Relaxed structures: Fm-3m NaI(100) on P63/m PrBr3(11-20)

3 cells of NaI(100) on 1 of PrBr3(11-20), with [011] along [0001]; the film is strained by +1.5% and −1.6% in the plane and +0.3% along its normal. The learned potential PET-MAD placed the film on the substrate, for up to three pairs of terminations. DFT then relaxed up to 6 Å on each side of the interface, with the rest of the substrate held and the rest of the film rigid, and the same atoms of each slab alone.

The interface (30 Br, 18 I, 18 Na and 10 Pr atoms), relaxed in r2SCAN+rVV10:
76
Lattice="4.4416 0 0 0 13.7427 0 0 0 53.76" pbc="T T F"
Br 3.335 11.335 7.397
Br 1.114 0.577 8.123
Br 1.112 4.038 8.416
Pr 1.109 11.469 9.426
Pr 3.33 2.319 9.507
Br 3.334 9.444 10.282
Br 3.331 13.158 10.704
Br 3.333 4.829 11.332
Br 1.112 2.034 11.611
Br 1.112 7.454 12.209
Br 1.11 11.096 12.597
Pr 1.11 4.581 13.471
Pr 3.331 9.162 13.471
Br 3.331 2.639 14.312
Br 3.331 6.28 14.732
Br 3.331 11.694 15.336
Br 1.11 8.919 15.573
Br 1.11 0.591 16.177
Br 1.11 4.232 16.597
Pr 3.331 2.29 17.438
Pr 1.11 11.452 17.438
Br 3.331 9.511 18.28
Br 3.331 13.152 18.699
Br 3.331 4.823 19.303
Br 1.11 2.048 19.541
Br 1.11 7.462 20.145
Br 1.11 11.103 20.564
Pr 1.11 4.581 21.406
Pr 3.331 9.162 21.406
Br 3.324 2.638 22.263
Br 3.329 6.286 22.65
Br 3.331 11.713 23.226
Br 1.113 8.92 23.525
Br 1.09 0.559 24.116
Br 1.095 4.271 24.542
Pr 1.114 11.435 25.315
Pr 3.295 2.246 25.362
Br 3.351 9.711 26.365
Br 3.316 13.169 26.717
Br 1.04 2.412 27.383
I 2.966 5.885 30.178
I 2.922 10.507 30.292
Na 0.769 3.582 30.403
Na 0.722 8.179 30.405
I 3.012 1.279 30.47
Na 0.745 12.789 30.524
Na 2.955 5.899 33.477
Na 2.95 10.48 33.528
Na 2.96 1.327 33.595
I 0.741 3.635 33.575
I 0.729 8.185 33.55
I 0.735 12.755 33.633
I 2.954 1.323 36.773
Na 0.733 3.613 36.773
I 2.954 5.903 36.773
Na 0.733 8.194 36.773
I 2.954 10.484 36.773
Na 0.733 12.775 36.773
Na 2.954 1.323 39.972
I 0.733 3.613 39.972
Na 2.954 5.903 39.972
I 0.733 8.194 39.972
Na 2.954 10.484 39.972
I 0.733 12.775 39.972
I 2.957 1.323 43.131
I 2.957 5.904 43.131
I 2.957 10.485 43.131
Na 0.746 3.618 43.197
Na 0.746 8.198 43.197
Na 0.746 12.779 43.197
Na 2.962 1.322 46.232
Na 2.962 5.903 46.232
Na 2.962 10.484 46.232
I 0.74 3.611 46.408
I 0.74 8.192 46.408
I 0.74 12.773 46.408

The strained slab of Fm-3m NaI(100) alone (18 I and 18 Na atoms), relaxed in r2SCAN+rVV10:
36
Lattice="4.4416 0 0 0 13.7427 0 0 0 30.24" pbc="T T F"
I 2.954 1.326 7.088
I 2.951 5.904 7.09
I 2.949 10.488 7.092
Na 0.725 3.607 7.266
Na 0.727 8.188 7.269
Na 0.74 12.771 7.266
Na 2.938 1.325 10.288
Na 2.944 5.907 10.289
Na 2.943 10.485 10.293
I 0.725 3.619 10.362
I 0.725 8.202 10.359
I 0.726 12.784 10.361
I 2.946 1.332 13.517
Na 0.725 3.623 13.517
I 2.946 5.913 13.517
Na 0.725 8.204 13.517
I 2.946 10.494 13.517
Na 0.725 12.784 13.517
Na 2.946 1.332 16.716
I 0.725 3.623 16.716
Na 2.946 5.913 16.716
I 0.725 8.204 16.716
Na 2.946 10.494 16.716
I 0.725 12.784 16.716
I 2.948 1.333 19.874
Na 0.737 3.627 19.941
I 2.948 5.914 19.874
Na 0.737 8.208 19.941
I 2.948 10.495 19.874
Na 0.737 12.789 19.941
Na 2.954 1.331 22.976
Na 2.954 5.912 22.976
Na 2.954 10.493 22.976
I 0.731 3.621 23.152
I 0.731 8.202 23.152
I 0.731 12.783 23.152
